Relaxed structures from a DFT study of NH2NH adsorbed on Rh(111) precovered with 9.9 F per nm²

They can include metastable forms and reference structures, such as a clean host or a free molecule. Learned potentials proposed many of the starting structures, and made any amorphous part.

A slab (F10Rh64), relaxed in rev-vdW-DF2 with the first 32 atoms held:
74
Lattice="10.7803 0 0 -5.3901 9.336 0 0 0 22.5" pbc="T T F"
Rh 0 1.556 6
Rh 2.695 1.556 6
Rh 5.39 1.556 6
Rh 8.085 1.556 6
Rh -1.347 3.89 6
Rh 1.347 3.89 6
Rh 4.043 3.89 6
Rh 6.738 3.89 6
Rh -2.695 6.224 6
Rh 0 6.224 6
Rh 2.695 6.224 6
Rh 5.39 6.224 6
Rh -4.043 8.558 6
Rh -1.348 8.558 6
Rh 1.348 8.558 6
Rh 4.043 8.558 6
Rh 1.347 0.778 8.2
Rh 4.043 0.778 8.2
Rh 6.738 0.778 8.2
Rh 9.433 0.778 8.2
Rh 0 3.112 8.2
Rh 2.695 3.112 8.2
Rh 5.39 3.112 8.2
Rh 8.085 3.112 8.2
Rh -1.347 5.446 8.2
Rh 1.347 5.446 8.2
Rh 4.043 5.446 8.2
Rh 6.738 5.446 8.2
Rh -2.695 7.78 8.2
Rh 0 7.78 8.2
Rh 2.695 7.78 8.2
Rh 5.39 7.78 8.2
Rh 9.424 2.336 10.343
Rh 5.386 9.333 10.348
Rh 2.706 -0.001 10.393
Rh 5.396 0.006 10.355
Rh 1.331 2.326 10.391
Rh 4.028 2.323 10.389
Rh 6.736 2.321 10.385
Rh -2.69 4.672 10.393
Rh 0.002 4.674 10.412
Rh 2.678 4.662 10.386
Rh 5.384 4.664 10.434
Rh -4.04 7.006 10.393
Rh -1.353 6.998 10.354
Rh 1.35 7.006 10.35
Rh 4.032 7.01 10.389
Rh 8.09 0.002 10.453
Rh -0.018 1.548 12.483
Rh 5.383 1.554 12.536
Rh -1.335 3.932 12.537
Rh 4.051 3.896 12.53
Rh 6.705 3.91 12.535
Rh -2.706 6.223 12.542
Rh -0.009 6.239 12.513
Rh 2.685 6.223 12.523
Rh 5.391 6.198 12.548
Rh -4.001 8.558 12.52
Rh -1.341 8.552 12.505
Rh 1.341 8.559 12.537
Rh 2.71 1.508 12.557
Rh 8.033 1.563 12.562
Rh 1.329 3.926 12.574
Rh 4.026 8.503 12.571
F 9.535 0.84 14.089
F 7.737 3.084 14.133
F 2.853 3.272 14.112
F -0.005 7.8 14.078
F 1.878 0.392 14.193
F -0.051 3.778 14.196
F 5.085 7.437 14.163
F 5.283 1.436 14.443
F 2.466 6.23 14.424
F -2.625 6.29 14.45

A slab (F10Rh64), relaxed in rev-vdW-DF2 with the first 32 atoms held:
74
Lattice="10.7803 0 0 -5.3901 9.336 0 0 0 22.5" pbc="T T F"
Rh 0 1.556 6
Rh 2.695 1.556 6
Rh 5.39 1.556 6
Rh 8.085 1.556 6
Rh -1.347 3.89 6
Rh 1.347 3.89 6
Rh 4.043 3.89 6
Rh 6.738 3.89 6
Rh -2.695 6.224 6
Rh 0 6.224 6
Rh 2.695 6.224 6
Rh 5.39 6.224 6
Rh -4.043 8.558 6
Rh -1.348 8.558 6
Rh 1.348 8.558 6
Rh 4.043 8.558 6
Rh 1.347 0.778 8.2
Rh 4.043 0.778 8.2
Rh 6.738 0.778 8.2
Rh 9.433 0.778 8.2
Rh 0 3.112 8.2
Rh 2.695 3.112 8.2
Rh 5.39 3.112 8.2
Rh 8.085 3.112 8.2
Rh -1.347 5.446 8.2
Rh 1.347 5.446 8.2
Rh 4.043 5.446 8.2
Rh 6.738 5.446 8.2
Rh -2.695 7.78 8.2
Rh 0 7.78 8.2
Rh 2.695 7.78 8.2
Rh 5.39 7.78 8.2
Rh -0.01 4.671 10.34
Rh 1.346 7.003 10.336
Rh 4.046 7.004 10.349
Rh 10.764 0.012 10.421
Rh 1.364 2.342 10.418
Rh 6.719 2.324 10.355
Rh 9.44 2.317 10.361
Rh 4.017 2.353 10.383
Rh -2.68 4.663 10.393
Rh 2.693 4.698 10.374
Rh 5.425 4.686 10.383
Rh -4.049 7.013 10.441
Rh -1.344 6.99 10.395
Rh -2.697 9.322 10.411
Rh 0.014 9.329 10.356
Rh 2.692 9.324 10.443
Rh 5.372 1.574 12.498
Rh 8.021 1.563 12.55
Rh -1.348 3.884 12.507
Rh 1.349 3.928 12.521
Rh 4.048 3.911 12.51
Rh 6.752 3.855 12.525
Rh -0.012 6.183 12.518
Rh 2.7 6.239 12.475
Rh -1.34 8.539 12.516
Rh -0.063 1.586 12.565
Rh 2.753 1.649 12.579
Rh 5.427 6.138 12.583
Rh -2.674 6.202 12.564
Rh -3.977 8.552 12.551
Rh 1.297 8.594 12.559
Rh 4.033 8.596 12.563
F 1.475 0.775 14.091
F 2.711 7.684 14.09
F 5.423 7.778 14.068
F 4.223 1.586 14.21
F -0.601 2.825 14.181
F 7.383 2.752 14.194
F 4.519 4.964 14.21
F 0.96 5.207 14.152
F -0.112 8.269 14.168
F -2.64 6.148 14.474

A slab (F10Rh64), relaxed in rev-vdW-DF2 with the first 32 atoms held:
74
Lattice="10.7803 0 0 -5.3901 9.336 0 0 0 22.5" pbc="T T F"
Rh 0 1.556 6
Rh 2.695 1.556 6
Rh 5.39 1.556 6
Rh 8.085 1.556 6
Rh -1.347 3.89 6
Rh 1.347 3.89 6
Rh 4.043 3.89 6
Rh 6.738 3.89 6
Rh -2.695 6.224 6
Rh 0 6.224 6
Rh 2.695 6.224 6
Rh 5.39 6.224 6
Rh -4.043 8.558 6
Rh -1.348 8.558 6
Rh 1.348 8.558 6
Rh 4.043 8.558 6
Rh 1.347 0.778 8.2
Rh 4.043 0.778 8.2
Rh 6.738 0.778 8.2
Rh 9.433 0.778 8.2
Rh 0 3.112 8.2
Rh 2.695 3.112 8.2
Rh 5.39 3.112 8.2
Rh 8.085 3.112 8.2
Rh -1.347 5.446 8.2
Rh 1.347 5.446 8.2
Rh 4.043 5.446 8.2
Rh 6.738 5.446 8.2
Rh -2.695 7.78 8.2
Rh 0 7.78 8.2
Rh 2.695 7.78 8.2
Rh 5.39 7.78 8.2
Rh 10.77 0.007 10.349
Rh -1.35 6.99 10.344
Rh 1.355 7 10.338
Rh 6.728 7.003 10.342
Rh 1.319 2.349 10.406
Rh 4.036 2.316 10.404
Rh 6.751 2.342 10.394
Rh 9.427 2.325 10.443
Rh -2.688 4.684 10.396
Rh -0.002 4.681 10.393
Rh 2.707 4.653 10.353
Rh 5.381 4.678 10.376
Rh 4.045 7.002 10.45
Rh -2.72 9.328 10.379
Rh -0.023 9.327 10.385
Rh 2.691 9.318 10.417
Rh 5.361 1.537 12.534
Rh 2.717 1.554 12.543
Rh 1.367 3.914 12.53
Rh 4.051 3.851 12.518
Rh 6.745 3.897 12.517
Rh -2.653 6.244 12.52
Rh 0.006 6.247 12.506
Rh 2.705 6.186 12.549
Rh 1.345 8.511 12.523
Rh -4.061 8.564 12.479
Rh -1.368 8.561 12.516
Rh 0.048 1.627 12.596
Rh 8.005 1.616 12.579
Rh -1.334 3.923 12.558
Rh 5.379 6.161 12.562
Rh 3.993 8.532 12.557
F 9.379 0.802 14.063
F 6.465 5.145 14.148
F -2.33 7.602 14.146
F 5.437 7.828 14.081
F 1.502 1.417 14.204
F 6.551 1.488 14.211
F 1.795 5.162 14.158
F 0.516 7.613 14.173
F 4.072 3.639 14.419
F -1.316 4.001 14.465

A slab (F10Rh64), relaxed in rev-vdW-DF2 with the first 32 atoms held:
74
Lattice="10.7803 0 0 -5.3901 9.336 0 0 0 22.5" pbc="T T F"
Rh 0 1.556 6
Rh 2.695 1.556 6
Rh 5.39 1.556 6
Rh 8.085 1.556 6
Rh -1.347 3.89 6
Rh 1.347 3.89 6
Rh 4.043 3.89 6
Rh 6.738 3.89 6
Rh -2.695 6.224 6
Rh 0 6.224 6
Rh 2.695 6.224 6
Rh 5.39 6.224 6
Rh -4.043 8.558 6
Rh -1.348 8.558 6
Rh 1.348 8.558 6
Rh 4.043 8.558 6
Rh 1.347 0.778 8.2
Rh 4.043 0.778 8.2
Rh 6.738 0.778 8.2
Rh 9.433 0.778 8.2
Rh 0 3.112 8.2
Rh 2.695 3.112 8.2
Rh 5.39 3.112 8.2
Rh 8.085 3.112 8.2
Rh -1.347 5.446 8.2
Rh 1.347 5.446 8.2
Rh 4.043 5.446 8.2
Rh 6.738 5.446 8.2
Rh -2.695 7.78 8.2
Rh 0 7.78 8.2
Rh 2.695 7.78 8.2
Rh 5.39 7.78 8.2
Rh 5.385 0.003 10.336
Rh -0.011 4.67 10.337
Rh 1.348 7.008 10.334
Rh 8.088 0 10.446
Rh -1.338 2.319 10.367
Rh 1.345 2.306 10.407
Rh 4.016 2.343 10.379
Rh 6.74 2.311 10.379
Rh -2.675 4.667 10.396
Rh 2.675 4.664 10.372
Rh 5.412 4.678 10.384
Rh -1.342 6.994 10.392
Rh 4.026 7.011 10.419
Rh 6.725 7.002 10.442
Rh -2.698 9.304 10.412
Rh 5.387 9.326 10.351
Rh -0.01 1.549 12.499
Rh 5.369 1.583 12.504
Rh -1.319 3.92 12.519
Rh 1.327 3.891 12.519
Rh 4.025 3.904 12.505
Rh 6.754 3.882 12.512
Rh 0.013 6.224 12.509
Rh 2.65 6.24 12.514
Rh -1.324 8.549 12.526
Rh 1.314 8.579 12.546
Rh 2.753 1.623 12.579
Rh 7.987 1.579 12.577
Rh 5.404 6.123 12.576
Rh -2.667 6.221 12.564
Rh -3.994 8.537 12.562
Rh 3.982 8.522 12.572
F 1.465 0.734 14.095
F 9.349 0.784 14.083
F 5.33 7.709 14.075
F 4.198 1.596 14.206
F 7.411 2.926 14.209
F -0.048 3.596 14.157
F 4.549 4.912 14.213
F 1.455 6.005 14.17
F -0.007 8.387 14.169
F -2.593 6.218 14.474

A slab (F10H3N2Rh64), relaxed in rev-vdW-DF2 with the first 32 atoms held:
79
Lattice="10.7803 0 0 -5.3901 9.336 0 0 0 22.5" pbc="T T F"
Rh 0 1.556 6
Rh 2.695 1.556 6
Rh 5.39 1.556 6
Rh 8.085 1.556 6
Rh -1.347 3.89 6
Rh 1.347 3.89 6
Rh 4.043 3.89 6
Rh 6.738 3.89 6
Rh -2.695 6.224 6
Rh 0 6.224 6
Rh 2.695 6.224 6
Rh 5.39 6.224 6
Rh -4.043 8.558 6
Rh -1.348 8.558 6
Rh 1.348 8.558 6
Rh 4.043 8.558 6
Rh 1.347 0.778 8.2
Rh 4.043 0.778 8.2
Rh 6.738 0.778 8.2
Rh 9.433 0.778 8.2
Rh 0 3.112 8.2
Rh 2.695 3.112 8.2
Rh 5.39 3.112 8.2
Rh 8.085 3.112 8.2
Rh -1.347 5.446 8.2
Rh 1.347 5.446 8.2
Rh 4.043 5.446 8.2
Rh 6.738 5.446 8.2
Rh -2.695 7.78 8.2
Rh 0 7.78 8.2
Rh 2.695 7.78 8.2
Rh 5.39 7.78 8.2
Rh 1.337 2.334 10.346
Rh 4.056 2.334 10.346
Rh 2.689 4.669 10.349
Rh 6.731 6.999 10.338
Rh 0.015 0.005 10.386
Rh 9.42 2.346 10.424
Rh 6.728 2.352 10.409
Rh -0.01 4.667 10.409
Rh 5.389 4.673 10.42
Rh 8.079 4.668 10.351
Rh -1.372 6.991 10.394
Rh 1.316 7.004 10.418
Rh 4.037 6.981 10.372
Rh -2.692 9.334 10.381
Rh -0.022 9.327 10.413
Rh 2.688 9.334 10.427
Rh 2.694 1.556 12.506
Rh 5.372 1.578 12.545
Rh 1.399 3.884 12.548
Rh -2.72 6.214 12.493
Rh 2.688 6.233 12.545
Rh 5.336 6.225 12.536
Rh 4.078 8.539 12.499
Rh -4.022 8.602 12.518
Rh 8.114 1.499 12.574
Rh 0.01 1.556 12.55
Rh -1.276 3.884 12.571
Rh 4.007 3.898 12.593
Rh 6.667 3.887 12.554
Rh 0.011 6.174 12.56
Rh -1.41 8.604 12.565
Rh 1.387 8.565 12.568
F 8.056 3.057 14.062
N 2.678 3.592 14.125
F 6.881 5.514 14.111
F 5.038 7.701 14.148
F 0.008 7.817 14.067
F 7.679 0.221 14.21
F -0.7 5.074 14.232
F -2.78 8.472 14.231
F 0.08 1.584 14.514
F 5.247 1.634 14.504
N 2.667 2.22 14.489
F 2.583 6.201 14.495
H 1.765 1.931 14.93
H 3.56 1.925 14.944
H 2.635 4.306 14.881

A slab (F10H3N2Rh64), relaxed in rev-vdW-DF2 with the first 32 atoms held:
79
Lattice="10.7803 0 0 -5.3901 9.336 0 0 0 22.5" pbc="T T F"
Rh 0 1.556 6
Rh 2.695 1.556 6
Rh 5.39 1.556 6
Rh 8.085 1.556 6
Rh -1.347 3.89 6
Rh 1.347 3.89 6
Rh 4.043 3.89 6
Rh 6.738 3.89 6
Rh -2.695 6.224 6
Rh 0 6.224 6
Rh 2.695 6.224 6
Rh 5.39 6.224 6
Rh -4.043 8.558 6
Rh -1.348 8.558 6
Rh 1.348 8.558 6
Rh 4.043 8.558 6
Rh 1.347 0.778 8.2
Rh 4.043 0.778 8.2
Rh 6.738 0.778 8.2
Rh 9.433 0.778 8.2
Rh 0 3.112 8.2
Rh 2.695 3.112 8.2
Rh 5.39 3.112 8.2
Rh 8.085 3.112 8.2
Rh -1.347 5.446 8.2
Rh 1.347 5.446 8.2
Rh 4.043 5.446 8.2
Rh 6.738 5.446 8.2
Rh -2.695 7.78 8.2
Rh 0 7.78 8.2
Rh 2.695 7.78 8.2
Rh 5.39 7.78 8.2
Rh 8.08 0.001 10.35
Rh 0.002 0.011 10.371
Rh 2.692 0.004 10.365
Rh 4.036 2.342 10.366
Rh 6.728 2.335 10.439
Rh 9.424 2.346 10.362
Rh 1.319 2.353 10.38
Rh -0.009 4.672 10.388
Rh 2.678 4.663 10.395
Rh 5.375 4.661 10.376
Rh 8.081 4.665 10.371
Rh -1.356 7.008 10.43
Rh 1.342 6.979 10.405
Rh 4.042 7 10.42
Rh 6.738 6.991 10.41
Rh 0.009 9.332 10.352
Rh 2.713 1.545 12.488
Rh 8.058 1.573 12.525
Rh 6.725 3.843 12.546
Rh -1.383 3.88 12.525
Rh 4.061 3.857 12.543
Rh -4.027 8.559 12.539
Rh -1.319 8.608 12.531
Rh 1.37 8.564 12.509
Rh 4.05 8.577 12.499
Rh 5.403 1.541 12.557
Rh 0.032 1.57 12.62
Rh 1.343 3.838 12.647
Rh 5.378 6.244 12.554
Rh -2.678 6.262 12.569
Rh -0.044 6.269 12.563
Rh 2.728 6.251 12.55
F 9.321 0.762 14.096
N 0.954 2.531 14.141
F 6.715 5.254 14.1
F 1.38 5.415 14.097
F 4.603 0.529 14.219
F -1.347 6.54 14.215
F 4.084 6.622 14.189
F 1.562 8.445 14.41
N 2.142 1.851 14.485
F -1.368 3.746 14.468
F 3.991 3.747 14.503
F -4.019 8.639 14.503
H 1.955 0.921 14.928
H 2.855 2.481 14.924
H 0.332 2.875 14.904

A slab (F10H3N2Rh64), relaxed in rev-vdW-DF2 with the first 32 atoms held:
79
Lattice="10.7803 0 0 -5.3901 9.336 0 0 0 22.5" pbc="T T F"
Rh 0 1.556 6
Rh 2.695 1.556 6
Rh 5.39 1.556 6
Rh 8.085 1.556 6
Rh -1.347 3.89 6
Rh 1.347 3.89 6
Rh 4.043 3.89 6
Rh 6.738 3.89 6
Rh -2.695 6.224 6
Rh 0 6.224 6
Rh 2.695 6.224 6
Rh 5.39 6.224 6
Rh -4.043 8.558 6
Rh -1.348 8.558 6
Rh 1.348 8.558 6
Rh 4.043 8.558 6
Rh 1.347 0.778 8.2
Rh 4.043 0.778 8.2
Rh 6.738 0.778 8.2
Rh 9.433 0.778 8.2
Rh 0 3.112 8.2
Rh 2.695 3.112 8.2
Rh 5.39 3.112 8.2
Rh 8.085 3.112 8.2
Rh -1.347 5.446 8.2
Rh 1.347 5.446 8.2
Rh 4.043 5.446 8.2
Rh 6.738 5.446 8.2
Rh -2.695 7.78 8.2
Rh 0 7.78 8.2
Rh 2.695 7.78 8.2
Rh 5.39 7.78 8.2
Rh 2.693 0.014 10.349
Rh 1.329 2.335 10.341
Rh 6.731 7.008 10.337
Rh 0 0.007 10.401
Rh 8.057 0 10.394
Rh -1.355 2.35 10.415
Rh 4.05 2.34 10.358
Rh 6.74 2.32 10.409
Rh -0.016 4.67 10.426
Rh 2.718 4.663 10.383
Rh 5.388 4.654 10.391
Rh 8.06 4.651 10.396
Rh -1.368 6.989 10.388
Rh 1.335 6.968 10.387
Rh 4.049 7.004 10.411
Rh -0.03 9.321 10.376
Rh 5.379 1.517 12.535
Rh 0.013 1.56 12.541
Rh 2.685 1.559 12.492
Rh 1.377 3.89 12.536
Rh 6.654 3.891 12.539
Rh -2.733 6.241 12.506
Rh 2.728 6.257 12.549
Rh 5.409 6.298 12.536
Rh 1.322 8.541 12.495
Rh -4.023 8.606 12.533
Rh -1.407 8.605 12.522
Rh 4.058 8.553 12.539
Rh 8.063 1.457 12.585
Rh -1.281 3.906 12.578
Rh 0.031 6.212 12.585
Rh 4.009 3.922 12.702
F 8.097 3.061 14.045
N 2.587 3.588 14.132
F 0.33 7.729 14.138
F 8.65 0.096 14.213
F -0.777 5.114 14.237
F 6.779 6.206 14.168
F -2.706 8.594 14.215
F 5.369 4.007 14.26
F 5.228 1.334 14.474
F 0.112 1.634 14.505
N 2.655 2.216 14.479
F 2.782 6.212 14.5
H 1.753 1.888 14.902
H 2.647 4.291 14.898
H 3.547 1.95 14.952
